Relaxed surfaces of TeInGaO6 (P42nm)

Miller indices refer to the conventional cell with roughly a = 4.7 Å, c = 9.3 Å. A slab's termination, or an adsorbate's site, needn't be the most stable one. Unless it was free, the lattice is the bulk crystal's, which may come from another functional.

A (110) slab (8 Ga, 8 In, 48 O and 8 Te atoms), relaxed in r2SCAN:
72
Lattice="6.6269 0 0 0 9.2954 0 0 0 27.0342" pbc="T T F"
O 0 0.264 7.08
O 0 3.323 7.112
O 0 6.149 7.116
Ga 0 1.707 8.123
In 0 7.915 8.233
Te 0 4.76 8.338
O 2.066 1.444 8.405
O 4.561 1.444 8.405
O 2.027 4.84 8.374
O 4.6 4.84 8.374
O 2.133 7.847 8.515
O 4.494 7.847 8.515
In 3.313 3.191 8.591
Te 3.313 0.042 8.776
Ga 3.313 6.241 8.773
O 0 3.194 9.562
O 0 6.113 9.758
O 0 0.076 9.896
O 3.313 0.111 10.617
O 3.313 6.128 10.642
O 3.313 3.158 10.695
In 0 3.131 11.689
Ga 0 6.21 11.709
Te 0 0.024 11.765
O 1.331 1.453 11.832
O 5.296 1.453 11.832
O 1.384 4.75 11.81
O 5.243 4.75 11.81
Te 3.313 4.66 11.928
O 1.21 7.791 11.881
O 5.417 7.791 11.881
Ga 3.313 1.598 12.006
In 3.313 7.768 12.077
O 3.313 3.174 13.147
O 3.313 0.15 13.313
O 3.313 6.027 13.265
O 0 0.15 13.721
O 0 6.027 13.769
O 0 3.174 13.887
Ga 0 1.598 15.028
In 0 7.768 14.957
Te 0 4.66 15.106
O 1.982 1.453 15.202
O 4.644 1.453 15.202
O 1.929 4.75 15.224
O 4.697 4.75 15.224
O 2.104 7.791 15.153
O 4.523 7.791 15.153
Te 3.313 0.024 15.27
In 3.313 3.131 15.345
Ga 3.313 6.21 15.325
O 0 3.158 16.339
O 0 0.111 16.417
O 0 6.128 16.392
O 3.313 0.076 17.139
O 3.313 6.113 17.277
O 3.313 3.194 17.473
Te 0 0.042 18.259
Ga 0 6.241 18.262
In 0 3.191 18.443
O 1.181 7.847 18.519
O 5.446 7.847 18.519
O 1.248 1.444 18.629
O 5.379 1.444 18.629
O 1.287 4.84 18.66
Te 3.313 4.76 18.696
O 5.34 4.84 18.66
In 3.313 7.915 18.801
Ga 3.313 1.707 18.911
O 3.313 3.323 19.922
O 3.313 6.149 19.918
O 3.313 0.264 19.954

A (110) slab (8 Ga, 8 In, 48 O and 8 Te atoms), relaxed in r2SCAN:
72
Lattice="6.6269 0 0 0 9.2954 0 0 0 28.1535" pbc="T T F"
O 0 9.258 7.194
O 3.313 6.175 7.809
O 3.313 3.189 7.895
Te 0 0.013 8.974
O 1.374 1.503 9.036
O 5.253 1.503 9.036
Te 3.313 4.727 8.969
O 1.298 4.808 8.955
O 5.329 4.808 8.955
In 0 3.143 9.085
In 3.313 7.72 9.235
O 1.221 7.764 9.216
O 5.406 7.764 9.216
Ga 3.313 1.797 9.264
Ga 0 6.232 9.302
O 3.313 0.181 10.416
O 3.313 3.321 10.361
O 3.313 6.018 10.471
O 0 0.173 10.974
O 0 3.22 11.212
O 0 6.094 11.18
Ga 0 1.587 12.346
Te 3.313 0.063 12.409
O 1.997 1.465 12.382
O 4.63 1.465 12.382
In 3.313 3.177 12.436
Ga 3.313 6.228 12.422
O 2.114 7.848 12.378
O 4.513 7.848 12.378
In 0 7.855 12.392
Te 0 4.693 12.485
O 1.923 4.783 12.497
O 4.704 4.783 12.497
O 0 3.139 13.619
O 0 0.155 13.802
O 0 6.152 13.759
O 3.313 0.155 14.351
O 3.313 6.152 14.395
O 3.313 3.139 14.534
Te 0 0.063 15.744
In 0 3.177 15.717
Te 3.313 4.693 15.668
O 1.391 4.783 15.657
O 5.236 4.783 15.657
Ga 0 6.228 15.732
O 1.316 1.465 15.771
O 5.311 1.465 15.771
Ga 3.313 1.587 15.807
O 1.2 7.848 15.776
O 5.427 7.848 15.776
In 3.313 7.855 15.761
O 3.313 3.22 16.941
O 3.313 6.094 16.974
O 3.313 0.173 17.18
O 0 0.181 17.737
O 0 6.018 17.682
O 0 3.321 17.793
Ga 0 1.797 18.889
Ga 3.313 6.232 18.852
In 0 7.72 18.918
O 2.093 7.764 18.937
O 4.534 7.764 18.937
O 1.94 1.503 19.117
O 4.687 1.503 19.117
In 3.313 3.143 19.069
Te 3.313 0.013 19.179
Te 0 4.727 19.184
O 2.015 4.808 19.198
O 4.612 4.808 19.198
O 0 3.189 20.259
O 0 6.175 20.345
O 3.313 9.258 20.959

A (100) slab (6 Ga, 6 In, 36 O and 6 Te atoms), relaxed in r2SCAN:
54
Lattice="4.6859 0 0 0 9.2954 0 0 0 28.0021" pbc="T T F"
O 1.849 0.285 6.997
O 1.668 6.075 7.055
O 1.398 3.312 7.247
In 2.325 7.893 7.998
Ga 2.094 1.688 8.072
Te 2.186 4.714 8.214
O 3.246 3.204 8.848
O 3.368 6.088 8.947
O 3.452 0.102 9.049
O 0.964 1.504 9.612
O 0.952 4.798 9.616
O 0.925 7.8 9.637
Te 0.011 0.022 10.457
In 4.576 3.136 10.519
Ga 4.644 6.254 10.5
O 3.83 7.806 11.327
O 3.712 1.42 11.405
O 3.626 4.791 11.42
O 1.336 0.118 11.866
O 1.349 6.097 11.934
O 1.44 3.175 11.983
Ga 2.311 1.571 12.815
Te 2.298 4.684 12.839
In 2.32 7.789 12.821
O 3.18 3.168 13.652
O 3.293 0.117 13.781
O 3.258 6.087 13.756
O 0.915 1.439 14.246
O 0.95 4.765 14.221
O 0.837 7.816 14.35
Te 4.641 0.037 15.163
In 4.663 3.142 15.181
Ga 4.654 6.218 15.187
O 3.783 7.822 16.019
O 3.692 1.449 16.068
O 3.679 4.765 16.136
O 1.283 0.143 16.582
O 1.369 6.068 16.597
O 1.487 3.158 16.675
Ga 2.301 1.606 17.502
Te 2.354 4.669 17.546
In 2.233 7.783 17.483
O 3.295 0.15 18.386
O 3.268 3.152 18.365
O 3.307 6.151 18.39
O 1.109 4.749 18.953
O 1.025 1.44 19.055
O 0.903 7.852 19.154
Te 4.529 0.067 19.788
Ga 4.437 6.336 19.93
In 4.668 3.245 20.004
O 3.741 7.96 20.755
O 4.011 1.427 20.948
O 4.192 4.933 21.006

A (101) slab (6 Ga, 6 In, 36 O and 6 Te atoms), relaxed in r2SCAN with the first 18 atoms held:
54
Lattice="4.6859 0 0 0 10.4097 0 0 0 25.6172" pbc="T T F"
Ga 0 1.355 11.394
O 0.849 3.162 11.354
Ga 2.343 6.56 11.394
O 1.494 8.367 11.354
O 3.317 4.828 11.612
O 3.712 10.033 11.612
O 1.409 0.607 12.596
O 0.934 5.812 12.596
Te 0 4.134 12.795
Te 2.343 9.339 12.795
O 3.837 2.397 12.871
O 3.192 7.602 12.871
O 1.369 3.595 14.057
O 0.974 8.8 14.057
In 2.343 1.706 14.195
In 0 6.911 14.195
O 3.752 4.971 14.263
O 3.277 10.176 14.263
O 0.685 5.135 7.136
O 1.658 10.34 7.136
O 3.617 1.918 7.256
O 3.412 7.122 7.256
Ga 4.576 3.442 7.608
Ga 2.453 8.647 7.608
O 1.392 2.714 8.404
O 0.951 7.919 8.404
Te 2.404 1.06 8.499
Te 4.625 6.265 8.499
O 3.653 4.603 8.755
O 3.376 9.808 8.755
O 1.076 0.512 9.866
O 1.267 5.717 9.866
O 3.35 1.935 9.987
In 2.273 3.825 10.043
O 3.679 7.14 9.987
In 0.07 9.03 10.043
O 0.934 0.978 15.63
Ga 2.409 4.435 15.555
O 1.409 6.183 15.63
Ga 4.62 9.64 15.555
O 3.461 2.726 15.731
O 3.568 7.931 15.731
O 1.168 3.578 16.779
O 1.175 8.783 16.779
O 3.739 0.33 17.002
Te 0.035 2.008 17.028
O 3.29 5.534 17.002
Te 2.308 7.213 17.028
In 0.175 4.831 18.125
In 2.168 10.036 18.125
O 1.141 1.296 18.433
O 3.899 3.027 18.417
O 1.202 6.501 18.433
O 3.13 8.232 18.417

A (201) slab (10 Ga, 10 In, 60 O and 10 Te atoms), relaxed in r2SCAN with the first 37 atoms held:
90
Lattice="4.6859 0 0 0 19.1723 0 0 0 27.0071" pbc="T T F"
O 1.409 13.453 11.211
In 0 0.782 11.396
O 3.317 7.199 11.601
O 0.849 5.517 11.714
Te 2.343 11.859 11.772
O 3.752 18.076 11.885
O 1.369 16.688 11.985
Ga 0 3.762 12.147
O 3.192 10.181 12.225
O 0.934 8.374 12.347
In 2.343 14.874 12.532
O 3.712 2.12 12.737
O 1.494 0.437 12.85
Te 0 6.78 12.908
O 3.277 12.997 13.021
O 0.974 11.609 13.121
Ga 2.343 17.855 13.283
O 3.837 5.102 13.36
O 1.409 3.294 13.483
In 0 9.795 13.668
O 3.317 16.212 13.873
Te 2.343 1.7 14.044
O 0.849 14.53 13.986
O 3.752 7.917 14.157
O 1.369 6.53 14.257
Ga 0 12.776 14.419
O 3.192 0.022 14.496
O 0.934 17.387 14.619
In 2.343 4.716 14.804
O 3.712 11.133 15.009
O 1.494 9.451 15.122
Te 0 15.793 15.18
O 3.277 2.838 15.293
O 0.974 1.45 15.393
Ga 2.343 7.696 15.555
O 3.837 14.115 15.632
O 1.409 12.308 15.755
O 0.635 6.588 7.188
O 0.653 9.456 7.6
O 3.575 3.446 7.963
Ga 4.554 4.984 8.021
O 1.62 1.45 8.28
O 0.454 12.92 8.417
Te 0.084 7.923 8.454
O 1.383 4.48 8.947
O 3.638 6.398 8.883
In 0.024 11.06 9.029
Ga 2.43 19.041 9.131
O 3.458 17.541 9.168
Te 2.365 2.831 9.364
O 0.91 15.773 9.385
O 3.629 9.102 9.477
O 1.345 7.658 9.793
Ga 0.224 14.029 9.817
O 3.368 1.293 9.94
O 0.974 18.566 10.134
In 2.349 5.814 10.379
O 3.603 12.225 10.426
O 3.369 3.988 10.629
O 1.426 10.561 10.574
Te 4.677 16.913 10.553
O 1.07 2.608 10.834
Ga 2.349 8.896 11.037
O 3.793 15.242 10.995
In 0.047 18.786 15.895
O 3.433 6 16.124
O 0.94 4.302 16.385
Te 2.354 10.745 16.352
O 3.719 16.986 16.403
Ga 4.664 2.622 16.619
O 1.277 15.541 16.564
O 3.248 9.01 16.702
O 1.128 7.094 16.927
O 3.621 0.981 17.156
In 2.414 13.735 17.189
Te 0.017 5.621 17.538
O 1.375 18.377 17.524
O 3.242 11.843 17.58
O 1.163 10.323 17.812
Ga 2.469 16.674 17.818
O 3.776 3.901 17.91
In 0.13 8.648 17.958
O 1.17 1.911 18.055
Te 2.44 0.472 18.499
O 2.807 15.12 18.62
O 3.906 6.905 18.68
O 1.162 5.2 19.032
In 2.13 3.469 19.074
O 3.216 18.099 19.145
O 2.884 1.671 19.899
